Relaxed surfaces of KAcS2 (P63/mmc)

Miller indices refer to the conventional cell with roughly a = 4.4 Å, c = 14.7 Å. A slab's termination, or an adsorbate's site, needn't be the most stable one. Unless it was free, the lattice is the bulk crystal's, which may come from another functional.

A (0001) slab (4 Ac, 4 K and 8 S atoms), relaxed in r2SCAN+rVV10:
16
Lattice="4.3893 0 0 0 7.6025 0 0 0 30.615" pbc="T T F"
K 2.195 1.199 8.265
S 0 2.472 9.938
S 2.195 6.406 10.067
Ac 2.195 3.834 11.526
Ac 0 7.596 11.677
S 2.195 1.333 13.224
S 0 5.025 13.184
K 0 2.544 15.305
K 2.195 6.345 15.31
S 2.195 1.224 17.431
S 0 5.134 17.391
Ac 2.195 3.795 18.938
Ac 0 0.033 19.089
S 0 2.604 20.548
S 2.195 6.274 20.677
K 0 5 22.35

A (0001) slab (2 Ac, 2 K and 4 S atoms), relaxed in r2SCAN+rVV10 with the first 3 atoms held:
8
Lattice="4.3893 0 0 -2.1947 3.8013 0 0 0 28.5151" pbc="T T F"
Ac 0 0 11.604
S 2.195 1.267 13.208
K 0 2.534 15.308
K 2.195 1.267 7.999
S 0 2.534 9.873
S 2.195 1.267 17.169
Ac 0 0 18.931
S 0 2.534 20.306

A (10-10) slab (6 Ac, 6 K and 12 S atoms), relaxed in r2SCAN+rVV10 with the first 8 atoms held:
24
Lattice="4.3893 0 0 0 14.815 0 0 0 28.4709" pbc="T T F"
K 2.195 3.704 12.968
S 2.195 9.011 12.968
S 2.195 13.211 12.968
Ac 0 0 14.235
Ac 0 7.408 14.235
S 2.195 1.604 15.503
S 2.195 5.804 15.503
K 2.195 11.111 15.503
K 2.195 11.111 8.257
S 0 8.985 9.265
S 0 13.238 9.265
Ac 2.195 7.493 10.494
Ac 2.195 14.729 10.494
S 0 1.55 11.711
S 0 5.857 11.711
K 0 11.111 11.736
K 0 3.704 16.735
S 0 8.958 16.76
S 0 13.265 16.76
Ac 2.195 0.086 17.977
Ac 2.195 7.322 17.977
S 0 1.577 19.206
S 0 5.83 19.206
K 2.195 3.704 20.214

A (10-12) slab (8 Ac, 8 K and 16 S atoms), relaxed in r2SCAN+rVV10:
32
Lattice="4.3893 0 0 0 16.6519 0 0 0 29.665" pbc="T T F"
S 0 10.306 8.053
K 0 7.374 9.072
S 2.195 4.935 9.431
Ac 2.195 11.081 9.618
Ac 0 3.111 9.834
S 2.195 1.003 10.177
K 0 15.356 10.48
S 2.195 8.745 11.339
S 0 12.299 11.495
K 2.195 5.827 12.577
S 0 3.356 12.727
Ac 2.195 1.365 13.147
Ac 0 9.722 13.122
K 2.195 13.506 13.635
S 0 16.013 13.553
S 0 7.129 14.672
S 2.195 10.555 14.993
K 0 4.178 16.03
S 2.195 1.671 16.112
Ac 2.195 7.962 16.543
Ac 0 16.32 16.518
S 2.195 14.328 16.938
K 0 11.858 17.088
S 2.195 5.385 18.17
S 0 8.94 18.326
K 2.195 2.328 19.185
S 0 0.029 19.488
Ac 2.195 14.573 19.831
Ac 0 6.603 20.047
S 0 12.75 20.234
K 2.195 10.311 20.593
S 2.195 7.378 21.612

A (20-21) slab (12 Ac, 12 K and 24 S atoms), relaxed in r2SCAN+rVV10 with the first 23 atoms held:
48
Lattice="4.3893 0 0 2.1947 29.8729 0 0 0 29.6717" pbc="T T F"
S 4.389 15.64 12.346
S 2.195 8.132 12.66
Ac 2.195 28.906 12.77
S 4.389 19.806 12.88
S 2.195 12.298 13.194
K 4.389 25.071 13.556
Ac 4.389 6.38 13.713
K 2.195 17.562 13.87
S 2.195 0.462 14.231
S 2.195 22.826 14.545
Ac 4.389 13.727 14.655
S 2.195 4.628 14.765
S 2.195 26.992 15.08
K 2.195 9.892 15.441
Ac 4.389 21.075 15.598
K 4.389 2.384 15.755
S 2.195 15.157 16.116
S 4.389 7.648 16.43
Ac 4.389 28.422 16.54
S 2.195 19.323 16.651
S 4.389 11.814 16.965
K 2.195 24.587 17.326
Ac 2.195 5.896 17.483
K 2.195 10.858 8.298
S 4.389 8.554 9.007
S 4.389 12.806 9.541
Ac 2.195 6.951 10.023
K 2.195 25.531 10.163
S 4.389 23.282 10.875
S 4.389 5.061 10.984
Ac 2.195 14.159 10.956
S 4.389 27.661 11.303
K 4.389 10.406 11.735
Ac 2.195 21.621 11.913
K 2.195 3.048 12.123
K 4.389 17.093 17.611
S 4.389 0.053 17.868
S 4.389 22.249 18.287
S 4.389 4.277 18.419
Ac 2.195 13.313 18.381
S 4.389 26.544 18.721
Ac 2.195 20.504 19.312
K 2.195 2 19.554
S 4.389 14.635 19.764
Ac 2.195 28.126 20.241
S 4.389 18.844 20.314
K 2.195 16.628 21.073
S 4.389 29.434 21.419
